Relaxed structures from a DFT study of H on O's site in a stack of monoclinic HfO2(010) between TiN(001) electrodes

They can include metastable forms and reference structures, such as a clean host or a free molecule. Learned potentials proposed many of the starting structures, and made any amorphous part.

A periodic cell (HHf56N60O111Ti60), relaxed in r2SCAN:
288
Lattice="10.59 0 0 3.6134 10.0883 0 0.1023 0.1834 29.9502" pbc="T T T"
Ti 3.293 1.368 0.035
Ti 8.026 4.886 0.036
N 5.956 5.288 0.018
Ti 3.889 5.785 0.007
N 12.417 6.141 0.022
Ti 10.397 6.568 0.001
Ti 6.274 7.396 0.026
Ti 8.648 9.084 0.022
N 6.574 9.462 0.016
N 9.412 0.233 0.064
Ti 7.371 0.645 0.062
N 5.308 1.074 0.066
Ti 9.697 2.344 0.077
Ti 5.705 3.16 0.063
Ti 1.475 4.104 0.07
N 10.708 8.652 0.063
Ti 4.476 9.825 0.07
Ti 12.693 8.237 0.161
N 7.377 0.667 2.143
N 3.266 1.494 2.091
Ti 1.209 1.913 2.094
N 9.745 2.357 2.12
Ti 7.694 2.781 2.123
N 5.638 3.186 2.114
Ti 3.581 3.615 2.068
N 1.523 4.021 2.114
Ti 10.066 4.467 2.111
N 8.005 4.874 2.106
Ti 5.952 5.293 2.112
N 3.895 5.704 2.1
Ti 12.42 6.11 2.139
N 10.37 6.553 2.128
Ti 8.314 6.969 2.111
N 6.269 7.376 2.103
Ti 4.222 7.788 2.083
N 12.736 8.229 2.13
N 8.622 9.065 2.133
Ti 6.582 9.472 2.127
N 4.511 9.9 2.117
Ti 9.428 0.265 2.154
Ti 5.314 1.072 2.155
Ti 10.658 8.645 2.168
N 9.433 0.246 4.238
N 5.323 1.087 4.242
Ti 3.265 1.51 4.213
N 1.214 1.923 4.201
Ti 9.747 2.352 4.22
N 7.69 2.772 4.235
Ti 5.633 3.2 4.208
N 3.581 3.602 4.217
Ti 1.526 4.031 4.215
N 10.059 4.452 4.247
Ti 8.006 4.874 4.244
N 5.949 5.283 4.232
Ti 3.899 5.696 4.241
N 8.317 6.968 4.25
Ti 6.261 7.375 4.244
N 4.206 7.801 4.21
N 6.571 9.486 4.237
Ti 4.511 9.901 4.216
Ti 7.384 0.671 4.263
N 12.429 6.127 4.25
Ti 10.367 6.552 4.276
Ti 12.737 8.229 4.251
N 10.681 8.656 4.272
Ti 8.633 9.055 4.259
Ti 9.449 0.255 6.334
Ti 5.326 1.107 6.328
N 3.268 1.504 6.322
Ti 1.226 1.939 6.29
N 9.748 2.349 6.326
Ti 7.676 2.782 6.343
Ti 3.579 3.591 6.344
N 1.53 4.026 6.337
N 3.892 5.698 6.343
N 6.26 7.376 6.336
Ti 4.211 7.794 6.326
N 12.745 8.236 6.34
N 4.518 9.908 6.315
N 7.386 0.677 6.368
N 5.628 3.19 6.385
Ti 10.061 4.45 6.4
N 7.997 4.865 6.358
Ti 5.941 5.271 6.357
Ti 12.427 6.126 6.377
N 10.377 6.552 6.359
Ti 8.326 6.961 6.403
Ti 10.674 8.658 6.402
N 8.63 9.081 6.353
Ti 6.576 9.484 6.361
Ti 7.395 0.798 8.423
Ti 3.251 1.523 8.39
N 1.225 1.93 8.363
Ti 9.797 2.29 8.38
Ti 1.553 3.98 8.39
Ti 7.927 4.765 8.41
Ti 3.903 5.688 8.405
Ti 10.428 6.536 8.389
Ti 6.184 7.356 8.383
N 4.21 7.803 8.41
Ti 12.829 8.287 8.379
Ti 8.619 9.187 8.373
Ti 4.516 9.928 8.368
N 9.466 0.255 8.501
N 5.328 1.097 8.461
N 7.677 2.778 8.461
N 3.545 3.583 8.485
N 8.348 6.967 8.545
N 6.576 9.464 8.538
Ti 5.577 3.143 8.582
N 10.052 4.443 8.585
N 5.935 5.269 8.583
N 12.442 6.163 8.572
N 10.672 8.688 8.567
O 3.188 1.354 10.451
O 9.939 2.27 10.485
O 3.842 5.589 10.523
O 6.384 7.329 10.501
O 4.522 9.887 10.459
O 7.71 0.652 10.56
O 5.251 3.338 10.644
O 12.098 4.245 10.61
O 7.977 4.931 10.603
O 12.654 8.353 10.578
O 10.448 6.578 10.709
Hf 8.343 6.918 10.655
Hf 10.655 8.959 10.703
Hf 6.435 9.508 10.737
Hf 10.005 4.175 10.751
O 8.59 8.996 10.751
Hf 12.628 6.308 10.853
Hf 9.711 0.347 11.118
Hf 5.746 5.231 11.221
Hf 3.239 3.099 11.324
O 5.277 6.65 12.591
O 1.722 2.728 12.736
O 9.719 4.214 12.811
O 11.014 9.032 12.832
O 3.352 9.111 12.843
O 6.298 9.33 12.824
O 9.344 1.396 12.908
O 4.213 1.704 12.872
O 4.126 4.266 12.851
O 6.77 4.285 12.889
O 12.575 6.18 12.879
O 8.536 6.805 12.872
Hf 10.745 2.725 13.834
Hf 5.449 3.022 13.847
Hf 4.824 8.055 13.75
Hf 9.9 7.815 13.972
Hf 8.249 5.021 14.107
Hf 3.753 0.286 14.23
Hf 12.694 9.959 14.239
Hf 2.9 5.168 14.287
O 5.558 1.195 14.897
O 10.76 1.034 14.98
O 9.993 6.144 14.983
O 4.491 6.26 15.001
O 8.599 8.843 15.141
O 1.501 3.813 15.252
O 6.836 3.76 15.345
O 4.219 3.711 15.402
O 9.444 3.713 15.369
O 3.314 8.722 15.445
O 11.263 8.711 15.413
O 5.979 8.859 15.353
O 7.282 6.254 15.584
O 8.17 1.127 15.696
O 2.809 1.233 15.674
O 12.629 6.18 15.889
Hf 6.456 0.153 16.378
Hf 10.893 5.103 16.45
Hf 5.588 5.194 16.359
Hf 4.721 10.143 16.449
Hf 8.174 2.872 16.817
Hf 7.312 7.915 16.791
Hf 2.872 2.907 16.855
Hf 12.594 7.933 16.863
O 1.15 1.825 17.515
O 6.447 1.826 17.517
O 5.6 6.898 17.522
O 10.968 6.821 17.641
O 8.755 9.288 17.772
O 9.6 4.244 17.893
O 4.297 4.318 17.89
O 6.952 4.28 17.947
O 3.452 9.184 17.936
O 1.667 4.261 17.979
O 6.127 9.329 17.969
O 11.394 9.319 17.997
O 9.083 1.796 18.325
O 3.808 1.852 18.306
O 8.258 6.85 18.271
H 2.995 6.815 18.36
Hf 5.552 2.914 18.988
Hf 10.804 2.862 19.012
Hf 9.951 7.93 19.003
Hf 4.741 7.946 19.07
Hf 3.791 0.122 19.423
Hf 8.226 5.119 19.435
Hf 2.949 5.055 19.489
Hf 12.658 10.184 19.467
O 10.805 1.125 20.081
O 5.533 1.169 20.096
O 4.622 6.19 20.075
O 9.915 6.211 20.143
O 1.527 3.737 20.467
O 9.456 3.728 20.542
O 6.814 3.75 20.468
O 3.31 8.771 20.541
O 5.96 8.821 20.461
O 8.596 8.821 20.525
O 11.233 8.8 20.498
O 4.169 3.752 20.572
O 7.255 6.224 20.841
O 12.604 6.228 20.843
O 2.882 1.152 20.902
O 8.165 1.15 20.964
Hf 1.12 0.152 21.607
Hf 5.611 5.145 21.61
Hf 10.883 5.138 21.57
Hf 10.034 10.218 21.62
Hf 7.319 7.914 22.001
Hf 12.623 7.933 22.029
Hf 2.898 2.835 22.076
Hf 8.226 2.857 22.12
O 1.157 1.863 22.684
O 10.948 6.823 22.742
O 5.581 6.886 22.691
O 6.463 1.803 22.821
O 9.605 4.343 23.012
O 3.445 9.393 23.041
O 1.748 4.266 23.085
O 4.317 4.278 23.104
O 6.938 4.264 23.09
O 6.128 9.335 23.066
O 8.733 9.337 23.08
O 11.411 9.305 23.112
O 8.265 6.846 23.404
O 9.271 1.833 23.538
O 3.737 1.821 23.61
O 2.963 6.945 23.55
Hf 10.88 3.063 24.23
Hf 9.945 7.899 24.171
Hf 4.704 8.106 24.181
Hf 5.462 2.903 24.29
Hf 3.006 5.213 24.563
Hf 8.166 5.158 24.611
Hf 7.342 10.065 24.645
Hf 12.619 10.11 24.663
O 5.206 1.241 25.526
O 11.854 4.796 25.455
O 4.707 6.537 25.515
O 0.901 1.838 25.632
O 9.373 3.783 25.618
O 6.796 3.907 25.601
O 9.617 6.351 25.572
O 8.56 8.709 25.584
O 11.152 8.878 25.562
O 5.866 9.061 25.607
O 4.128 3.935 25.709
O 3.298 8.858 25.68
O 7.984 1.347 25.77
Hf 10.007 10.144 26.634
Hf 6.032 5.428 26.923
Hf 10.519 4.856 27.065
Hf 7.907 2.856 27.241
Hf 8.492 7.269 27.251
Hf 4.537 8.106 27.271
Hf 1.163 1.819 27.637
O 8.128 5.062 27.72
O 6.424 7.357 27.745
O 3.185 1.805 27.785
Hf 3.716 3.731 27.79
O 4.119 5.907 27.84
O 9.875 2.801 27.877
O 5.835 3.51 27.882
O 1.642 4.034 27.874
O 10.383 6.652 27.922
O 4.496 9.982 27.926
O 8.899 9.156 27.978
O 7.332 1.07 28.058
N 4.277 7.985 29.727
N 1.285 2.059 29.884
N 7.806 2.971 29.887
N 3.686 3.78 29.892
N 10.163 4.649 29.935
N 8.415 7.151 29.864

A periodic cell (HHf56N60O111Ti60), relaxed in HSE06:
288
Lattice="10.59 0 0 3.6134 10.0883 0 0.1023 0.1834 29.9502" pbc="T T T"
N 10.058 4.473 0.002
Ti 3.903 5.815 0.034
N 12.411 6.144 0.046
Ti 10.391 6.567 0.017
N 6.574 9.468 0.042
N 9.412 0.23 0.096
Ti 7.364 0.646 0.08
N 5.301 1.073 0.091
Ti 3.299 1.348 0.065
Ti 9.675 2.341 0.115
Ti 5.722 3.168 0.101
Ti 12.054 4.127 0.108
Ti 8.034 4.893 0.072
N 5.953 5.29 0.057
Ti 6.264 7.395 0.065
N 10.708 8.649 0.093
Ti 8.655 9.077 0.054
Ti 4.473 9.799 0.098
Ti 12.69 8.235 0.203
N 7.377 0.665 2.15
N 3.266 1.492 2.097
Ti 1.218 1.919 2.114
N 9.746 2.357 2.132
Ti 7.691 2.786 2.128
N 5.635 3.187 2.124
Ti 3.577 3.622 2.081
N 1.523 4.018 2.129
Ti 10.072 4.471 2.115
N 8.003 4.875 2.123
Ti 5.953 5.293 2.138
N 3.896 5.702 2.114
N 10.37 6.553 2.14
Ti 8.31 6.969 2.131
N 6.273 7.374 2.126
Ti 4.231 7.783 2.064
N 8.618 9.064 2.146
Ti 6.595 9.468 2.15
N 4.509 9.903 2.128
Ti 9.422 0.271 2.176
Ti 5.308 1.068 2.178
Ti 12.415 6.097 2.155
N 12.734 8.231 2.15
Ti 10.642 8.639 2.185
N 9.434 0.245 4.232
N 5.324 1.086 4.24
Ti 3.257 1.515 4.211
N 1.214 1.92 4.199
Ti 9.747 2.348 4.209
N 7.693 2.769 4.237
Ti 5.643 3.212 4.192
N 3.583 3.599 4.212
Ti 1.519 4.039 4.196
N 10.06 4.449 4.247
N 5.949 5.281 4.229
N 12.43 6.126 4.248
N 4.206 7.8 4.214
N 6.57 9.487 4.236
Ti 4.492 9.888 4.223
Ti 7.406 0.677 4.281
Ti 8.012 4.867 4.255
Ti 3.901 5.7 4.258
Ti 10.369 6.543 4.301
N 8.316 6.966 4.25
Ti 6.248 7.362 4.256
Ti 12.743 8.229 4.255
N 10.682 8.656 4.269
Ti 8.641 9.042 4.254
Ti 9.448 0.251 6.311
Ti 5.323 1.1 6.299
N 3.268 1.501 6.31
Ti 1.238 1.949 6.258
N 9.751 2.346 6.311
Ti 7.672 2.78 6.334
Ti 3.578 3.592 6.321
N 1.534 4.02 6.319
N 7.999 4.863 6.343
Ti 5.944 5.269 6.336
N 3.892 5.697 6.329
N 10.377 6.551 6.338
N 6.262 7.37 6.322
Ti 4.215 7.78 6.325
N 12.745 8.234 6.325
N 8.633 9.079 6.332
Ti 6.599 9.474 6.348
N 4.524 9.906 6.303
N 7.389 0.67 6.354
N 5.629 3.188 6.371
Ti 10.072 4.455 6.403
Ti 12.417 6.117 6.364
Ti 8.332 6.963 6.389
Ti 10.654 8.649 6.394
N 1.23 1.934 8.334
Ti 9.813 2.268 8.35
Ti 10.435 6.521 8.348
Ti 6.166 7.356 8.347
Ti 12.86 8.302 8.343
Ti 8.614 9.201 8.343
Ti 4.517 9.935 8.334
Ti 7.403 0.812 8.381
N 5.332 1.089 8.434
Ti 3.258 1.533 8.362
N 7.679 2.773 8.443
Ti 1.559 3.953 8.364
Ti 7.909 4.735 8.375
Ti 3.914 5.665 8.368
N 4.211 7.8 8.4
N 9.467 0.249 8.473
N 3.542 3.581 8.457
N 5.937 5.267 8.55
N 12.442 6.159 8.544
N 8.357 6.96 8.517
N 10.672 8.678 8.537
N 6.579 9.46 8.515
Ti 5.563 3.141 8.561
N 10.054 4.433 8.564
O 3.188 1.351 10.422
O 9.94 2.26 10.449
O 4.526 9.889 10.426
O 7.721 0.64 10.527
O 3.848 5.596 10.49
O 6.388 7.323 10.472
O 12.652 8.348 10.548
O 5.239 3.344 10.614
O 12.102 4.234 10.58
O 7.979 4.927 10.575
Hf 8.345 6.907 10.609
Hf 10.006 4.164 10.72
O 10.448 6.574 10.676
O 8.59 8.982 10.712
Hf 10.657 8.953 10.662
Hf 6.437 9.501 10.707
Hf 12.631 6.3 10.815
Hf 9.715 0.34 11.091
Hf 5.737 5.231 11.209
Hf 3.238 3.081 11.325
O 5.287 6.654 12.576
O 1.718 2.738 12.732
O 9.71 4.201 12.792
O 4.13 4.264 12.838
O 12.585 6.157 12.844
O 10.999 9.019 12.804
O 3.353 9.102 12.837
O 6.301 9.338 12.808
O 9.367 1.387 12.886
O 4.215 1.709 12.867
O 6.766 4.28 12.881
O 8.549 6.802 12.856
Hf 4.833 8.054 13.737
Hf 10.739 2.731 13.827
Hf 5.445 3.028 13.848
Hf 9.898 7.819 13.96
Hf 8.251 5.028 14.087
Hf 3.745 0.29 14.225
Hf 12.706 9.967 14.23
Hf 2.897 5.17 14.272
O 5.54 1.203 14.901
O 10.747 1.044 14.983
O 9.985 6.147 14.974
O 4.485 6.265 14.988
O 8.597 8.851 15.13
O 1.497 3.821 15.252
O 6.829 3.772 15.341
O 5.979 8.87 15.345
O 4.211 3.726 15.397
O 9.437 3.722 15.358
O 3.315 8.737 15.443
O 11.264 8.724 15.399
O 7.273 6.259 15.578
O 8.155 1.136 15.679
O 2.797 1.239 15.667
O 12.618 6.189 15.87
Hf 6.456 0.159 16.373
Hf 10.891 5.111 16.443
Hf 5.584 5.203 16.354
Hf 4.721 10.15 16.447
Hf 8.169 2.875 16.81
Hf 7.309 7.915 16.788
Hf 2.868 2.909 16.853
Hf 12.589 7.938 16.852
O 1.157 1.825 17.523
O 6.455 1.825 17.521
O 5.601 6.901 17.52
O 10.972 6.825 17.637
O 8.755 9.283 17.769
O 9.599 4.24 17.888
O 4.296 4.314 17.892
O 6.95 4.275 17.947
O 3.451 9.177 17.935
O 1.666 4.259 17.979
O 6.125 9.325 17.969
O 11.394 9.316 17.99
O 9.09 1.796 18.315
O 3.814 1.852 18.302
O 8.261 6.853 18.268
H 2.998 6.815 18.355
Hf 5.55 2.913 18.99
Hf 10.798 2.863 19.013
Hf 9.947 7.929 19.003
Hf 4.74 7.946 19.073
Hf 3.791 0.128 19.424
Hf 8.225 5.123 19.434
Hf 2.948 5.056 19.492
Hf 12.657 10.188 19.465
O 10.793 1.13 20.09
O 5.524 1.172 20.103
O 4.615 6.191 20.082
O 9.909 6.212 20.145
O 1.523 3.745 20.472
O 9.452 3.736 20.543
O 6.81 3.759 20.471
O 3.307 8.777 20.54
O 5.957 8.828 20.463
O 8.594 8.827 20.526
O 11.232 8.811 20.496
O 4.166 3.758 20.579
O 7.248 6.224 20.843
O 12.596 6.228 20.845
O 2.873 1.156 20.903
O 8.159 1.154 20.966
Hf 6.423 0.133 21.625
Hf 1.119 0.156 21.612
Hf 5.613 5.145 21.618
Hf 10.881 5.141 21.577
Hf 7.317 7.909 22.005
Hf 12.621 7.93 22.032
Hf 2.895 2.834 22.085
Hf 8.227 2.854 22.131
O 1.164 1.859 22.701
O 10.952 6.824 22.749
O 5.59 6.883 22.702
O 6.472 1.802 22.833
O 9.609 4.33 23.017
O 3.443 9.384 23.042
O 1.748 4.26 23.102
O 4.319 4.27 23.115
O 6.94 4.259 23.103
O 6.127 9.33 23.069
O 8.733 9.328 23.084
O 11.409 9.298 23.116
O 8.273 6.844 23.41
O 3.748 1.819 23.615
O 9.274 1.831 23.558
O 2.969 6.942 23.552
Hf 9.942 7.897 24.181
Hf 4.7 8.108 24.189
Hf 5.462 2.901 24.307
Hf 10.881 3.061 24.251
Hf 3.01 5.215 24.576
Hf 8.167 5.161 24.627
Hf 7.348 10.061 24.645
Hf 12.611 10.109 24.673
O 5.203 1.235 25.537
O 11.866 4.811 25.478
O 4.688 6.557 25.542
O 9.382 3.793 25.635
O 6.805 3.896 25.619
O 9.612 6.356 25.59
O 8.568 8.717 25.599
O 11.146 8.885 25.568
O 5.87 9.062 25.609
O 0.919 1.877 25.672
O 4.145 3.956 25.731
O 3.305 8.875 25.684
O 7.989 1.336 25.806
Hf 10.004 10.143 26.654
Hf 6.029 5.424 26.929
Hf 10.523 4.855 27.084
Hf 7.907 2.859 27.273
Hf 8.487 7.267 27.267
Hf 4.552 8.116 27.282
Hf 1.163 1.829 27.684
O 8.12 5.062 27.742
O 3.184 1.819 27.839
Hf 3.715 3.744 27.833
O 6.423 7.354 27.763
O 9.874 2.809 27.905
O 5.833 3.524 27.911
O 1.64 4.038 27.905
O 4.131 5.91 27.87
O 10.372 6.648 27.949
O 8.907 9.145 28.002
O 4.504 9.985 27.953
O 7.319 1.074 28.086
N 4.271 7.989 29.746
N 1.283 2.059 29.916
N 7.805 2.971 29.904
N 3.683 3.786 29.922
N 8.418 7.149 29.9
